Relaxed structures: P2/c ScNbO4(010) on R-3m Bi2Se3(0001)

3 cells of ScNbO4(010) on 5 of Bi2Se3(0001), with [10-1] along [10-10]; the film is strained by +3.6% and −2.2% in the plane and −1.4% along its normal. The learned potential PET-MAD placed the film on the substrate, for up to three pairs of terminations. DFT then relaxed up to 6 Å on each side of the interface, with the rest of the substrate held and the rest of the film rigid, and the same atoms of each slab alone.

The interface (30 Bi, 24 Nb, 96 O, 24 Sc and 45 Se atoms), relaxed in r2SCAN+rVV10:
219
Lattice="0 7.1838 0 -10.3689 -3.5919 0 0 0 64" pbc="T T F"
Se -10.361 -3.585 7.059
Se -8.287 0.007 7.059
Se -4.139 0.007 7.059
Se -6.213 3.599 7.059
Se -2.066 3.599 7.059
Bi -8.289 -2.388 8.598
Bi -10.363 1.204 8.598
Bi -6.215 1.204 8.598
Bi -2.067 1.204 8.598
Bi -4.141 4.795 8.598
Se -10.364 -1.194 10.534
Se -6.216 -1.194 10.534
Se -8.29 2.398 10.534
Se -4.143 2.398 10.534
Se -2.069 5.99 10.534
Bi -8.295 0 12.454
Bi -4.148 0 12.454
Bi 0 0 12.454
Bi -6.221 3.592 12.454
Bi -2.074 3.592 12.454
Se -8.295 -2.395 14.012
Se -6.221 1.197 14.012
Se -2.074 1.197 14.012
Se -4.148 4.789 14.012
Se 0 4.789 14.012
Se -6.221 -1.197 16.759
Se -8.295 2.395 16.759
Se -4.148 2.395 16.759
Se 0 2.395 16.759
Se -2.074 5.986 16.759
Bi -8.295 0 18.318
Bi -4.148 0 18.318
Bi 0 0 18.318
Bi -6.221 3.592 18.318
Bi -2.074 3.592 18.318
Se -8.295 -2.395 20.253
Se -6.221 1.197 20.253
Se -2.074 1.197 20.253
Se -4.148 4.789 20.253
Se 0 4.789 20.253
Bi -6.221 -1.197 22.189
Bi -8.295 2.395 22.189
Bi -4.148 2.395 22.189
Bi 0 2.395 22.189
Bi -2.074 5.986 22.189
Se -8.295 0 23.747
Se -4.148 0 23.747
Se 0 0 23.747
Se -6.221 3.592 23.747
Se -2.074 3.592 23.747
Se -8.295 -2.395 26.494
Se -6.221 1.197 26.494
Se -2.074 1.197 26.494
Se -4.148 4.789 26.494
Se 0 4.789 26.494
Bi -6.221 -1.197 28.053
Bi -8.295 2.395 28.053
Bi -4.148 2.395 28.053
Bi 0 2.395 28.053
Bi -2.074 5.986 28.053
Se -2.083 3.601 29.939
Se -8.278 -0.038 29.992
Se -4.163 0.003 29.951
Se -0.001 0.021 29.98
Se -6.212 3.592 29.999
Bi -8.295 -2.424 31.906
Bi -2.067 1.184 31.852
Bi -4.148 4.78 31.886
Bi -0.004 4.775 31.898
Bi -6.212 1.184 31.959
Se -6.197 -1.227 33.448
Se -0.032 2.381 33.386
Se -2.018 6.033 33.424
Se -8.322 2.317 33.471
Se -4.164 2.442 33.462
O -9.857 -2.915 35.88
O -3.353 0.427 35.863
O -10.256 0.479 35.883
O -6.384 0.766 35.868
O -6.823 3.983 35.867
O -2.932 4.317 35.883
Sc -4.883 4.147 36.527
Sc -8.317 0.606 36.556
Sc -1.428 0.552 36.568
Nb -4.87 0.577 36.913
Nb -8.332 4.168 36.924
Nb -1.413 4.169 36.93
O -5.132 -1.302 37.468
O -8.066 -1.143 37.472
O -8.568 2.299 37.533
O -1.655 2.295 37.49
O -4.605 2.447 37.503
O -1.17 6.034 37.535
O -9.775 -2.943 38.622
O -10.311 0.499 38.621
O -3.397 0.493 38.602
O -6.314 0.648 38.608
O -6.861 4.092 38.609
O -2.852 4.233 38.627
Nb -6.582 -1.226 39.128
Nb -3.132 2.365 39.137
Nb -10.04 2.366 39.151
Sc -6.587 2.369 39.746
Sc -3.118 5.962 39.748
Sc -10.042 -1.222 39.752
O -5.116 -1.592 40.236
O -8.047 -0.854 40.239
O -1.665 1.995 40.246
O -4.595 2.733 40.249
O -8.574 2 40.261
O -1.135 6.329 40.264
O -9.772 -2.636 41.447
O -10.306 0.187 41.449
O -3.394 0.187 41.449
O -6.316 0.956 41.447
O -6.85 3.779 41.449
O -2.859 4.548 41.447
Sc -8.312 0.572 41.915
Sc -1.399 0.572 41.915
Sc -4.855 4.164 41.915
Nb -4.857 0.573 42.572
Nb -8.313 4.165 42.572
Nb -1.401 4.165 42.572
O -5.164 -1.311 43.064
O -8.001 -1.135 43.064
O -8.621 2.281 43.064
O -1.708 2.281 43.064
O -4.545 2.457 43.064
O -1.089 6.048 43.064
O -9.729 -2.931 44.206
O -10.351 0.485 44.21
O -3.438 0.485 44.21
O -6.273 0.661 44.206
O -6.894 4.077 44.21
O -2.816 4.253 44.206
Nb -6.585 -1.223 44.699
Nb -10.041 2.369 44.699
Nb -3.129 2.369 44.699
Sc -10.042 -1.222 45.355
Sc -6.586 2.37 45.355
Sc -3.13 5.962 45.355
O -5.123 -1.61 45.822
O -8.046 -0.838 45.822
O -8.579 1.981 45.822
O -1.666 1.981 45.822
O -4.589 2.754 45.822
O -1.133 6.346 45.822
O -9.772 -2.636 47.042
O -10.306 0.187 47.044
O -3.394 0.187 47.044
O -6.316 0.956 47.042
O -6.85 3.779 47.044
O -2.859 4.548 47.042
Sc -8.312 0.572 47.511
Sc -1.399 0.572 47.511
Sc -4.855 4.164 47.511
Nb -4.857 0.573 48.167
Nb -8.313 4.165 48.167
Nb -1.401 4.165 48.167
O -5.164 -1.311 48.659
O -8.001 -1.135 48.66
O -8.621 2.281 48.659
O -1.708 2.281 48.659
O -4.545 2.457 48.66
O -1.089 6.048 48.66
O -9.729 -2.931 49.802
O -10.351 0.485 49.805
O -3.438 0.485 49.805
O -6.273 0.661 49.802
O -6.894 4.077 49.805
O -2.816 4.253 49.802
Nb -6.585 -1.223 50.295
Nb -10.041 2.369 50.295
Nb -3.129 2.369 50.295
Sc -10.042 -1.222 50.95
Sc -6.586 2.37 50.95
Sc -3.13 5.962 50.95
O -5.123 -1.61 51.417
O -8.046 -0.838 51.417
O -8.579 1.981 51.417
O -1.666 1.981 51.417
O -4.589 2.754 51.417
O -1.133 6.346 51.417
O -9.777 -2.659 52.598
O -10.304 0.208 52.602
O -3.391 0.208 52.602
O -6.321 0.933 52.598
O -6.847 3.8 52.602
O -2.865 4.525 52.598
Sc -8.311 0.572 53.115
Sc -1.399 0.572 53.115
Sc -4.855 4.164 53.115
Nb -4.858 0.571 53.711
Nb -8.314 4.163 53.711
Nb -1.401 4.163 53.711
O -5.101 -1.293 54.26
O -8.078 -1.154 54.258
O -8.557 2.299 54.26
O -1.645 2.299 54.26
O -4.622 2.438 54.258
O -1.165 6.03 54.258
O -9.815 -2.966 55.337
O -10.287 0.517 55.347
O -3.374 0.517 55.347
O -6.359 0.626 55.337
O -6.831 4.109 55.347
O -2.903 4.218 55.337
Nb -6.595 -1.222 55.962
Nb -10.052 2.369 55.962
Nb -3.139 2.369 55.962
Sc -10.054 -1.227 56.242
Sc -6.598 2.365 56.242
Sc -3.141 5.957 56.242
O -5.058 -1.345 56.993
O -8.132 -1.098 56.991
O -8.515 2.247 56.993
O -1.602 2.247 56.993
O -4.676 2.494 56.991
O -1.22 6.086 56.991

The strained slab of P2/c ScNbO4(010) alone (24 Nb, 96 O and 24 Sc atoms), relaxed in r2SCAN+rVV10:
144
Lattice="0 7.1838 0 -10.3689 -3.5919 0 0 0 34.56" pbc="T T F"
O -9.859 -2.886 6.726
O -10.248 0.442 6.716
O -3.335 0.442 6.715
O -6.402 0.706 6.726
O -6.792 4.034 6.716
O -2.946 4.298 6.726
Sc -8.331 0.568 7.464
Sc -1.419 0.568 7.464
Sc -4.876 4.159 7.463
Nb -4.867 0.573 7.748
Nb -8.324 4.165 7.748
Nb -1.411 4.165 7.748
O -5.101 -1.281 8.365
O -8.073 -1.169 8.372
O -8.557 2.311 8.365
O -1.644 2.311 8.365
O -4.616 2.423 8.372
O -1.16 6.015 8.373
O -10.274 0.496 9.449
O -3.36 0.496 9.448
O -6.817 4.088 9.449
O -9.789 -2.951 9.461
O -6.333 0.641 9.46
O -2.876 4.233 9.461
Nb -6.576 -1.23 9.995
Nb -10.033 2.362 9.996
Nb -3.12 2.363 9.996
Sc -10.03 -1.226 10.593
Sc -6.574 2.366 10.593
Sc -3.117 5.958 10.593
O -5.108 -1.591 11.104
O -8.042 -0.866 11.108
O -8.564 2.001 11.105
O -1.652 2.001 11.105
O -4.585 2.726 11.108
O -1.129 6.318 11.108
O -9.763 -2.639 12.295
O -10.297 0.184 12.298
O -3.385 0.184 12.298
O -6.307 0.953 12.295
O -6.841 3.776 12.298
O -2.85 4.545 12.295
Sc -8.303 0.569 12.764
Sc -1.39 0.569 12.764
Sc -4.847 4.16 12.764
Nb -4.848 0.57 13.421
Nb -8.304 4.162 13.421
Nb -1.392 4.162 13.421
O -5.155 -1.314 13.912
O -7.992 -1.138 13.913
O -8.612 2.278 13.912
O -1.699 2.278 13.912
O -4.536 2.453 13.913
O -1.08 6.045 13.913
O -9.72 -2.934 15.055
O -10.342 0.482 15.058
O -3.429 0.482 15.058
O -6.264 0.658 15.055
O -6.886 4.074 15.058
O -2.807 4.25 15.055
Nb -6.576 -1.226 15.548
Nb -10.033 2.366 15.548
Nb -3.12 2.366 15.548
Sc -10.034 -1.225 16.203
Sc -6.577 2.367 16.203
Sc -3.121 5.958 16.203
O -5.114 -1.614 16.67
O -8.037 -0.841 16.67
O -8.57 1.978 16.67
O -1.658 1.978 16.67
O -4.58 2.751 16.67
O -1.124 6.343 16.67
O -9.763 -2.639 17.891
O -10.297 0.184 17.893
O -3.385 0.184 17.893
O -6.307 0.953 17.891
O -6.841 3.776 17.893
O -2.85 4.545 17.891
Sc -8.303 0.569 18.359
Sc -1.39 0.569 18.359
Sc -4.847 4.16 18.359
Nb -4.848 0.57 19.016
Nb -8.304 4.162 19.016
Nb -1.392 4.162 19.016
O -5.155 -1.314 19.507
O -7.992 -1.138 19.508
O -8.612 2.278 19.507
O -1.699 2.278 19.507
O -4.536 2.453 19.508
O -1.08 6.045 19.508
O -9.72 -2.934 20.65
O -10.342 0.482 20.654
O -3.429 0.482 20.654
O -6.264 0.658 20.65
O -6.886 4.074 20.654
O -2.807 4.25 20.65
Nb -6.576 -1.226 21.143
Nb -10.033 2.366 21.143
Nb -3.12 2.366 21.143
Sc -10.034 -1.225 21.798
Sc -6.577 2.367 21.798
Sc -3.121 5.958 21.798
O -5.114 -1.614 22.265
O -8.037 -0.841 22.266
O -8.57 1.978 22.265
O -1.658 1.978 22.265
O -4.58 2.751 22.266
O -1.124 6.343 22.266
O -9.769 -2.662 23.446
O -6.312 0.93 23.446
O -2.856 4.522 23.446
O -10.295 0.205 23.451
O -3.382 0.205 23.451
O -6.838 3.797 23.451
Sc -8.302 0.569 23.964
Sc -1.39 0.569 23.964
Sc -4.846 4.16 23.964
Nb -4.849 0.568 24.559
Nb -8.305 4.16 24.559
Nb -1.393 4.16 24.559
O -5.092 -1.296 25.108
O -8.069 -1.157 25.106
O -8.549 2.296 25.108
O -1.636 2.296 25.108
O -4.613 2.435 25.106
O -1.157 6.027 25.106
O -9.806 -2.969 26.185
O -10.278 0.514 26.196
O -3.365 0.514 26.196
O -6.35 0.623 26.185
O -6.822 4.106 26.196
O -2.894 4.215 26.185
Nb -6.587 -1.226 26.81
Nb -10.043 2.366 26.81
Nb -3.13 2.366 26.81
Sc -10.045 -1.23 27.09
Sc -6.589 2.362 27.09
Sc -3.132 5.954 27.09
O -5.05 -1.348 27.842
O -8.123 -1.101 27.839
O -8.506 2.244 27.842
O -1.593 2.244 27.842
O -4.667 2.491 27.839
O -1.211 6.083 27.839
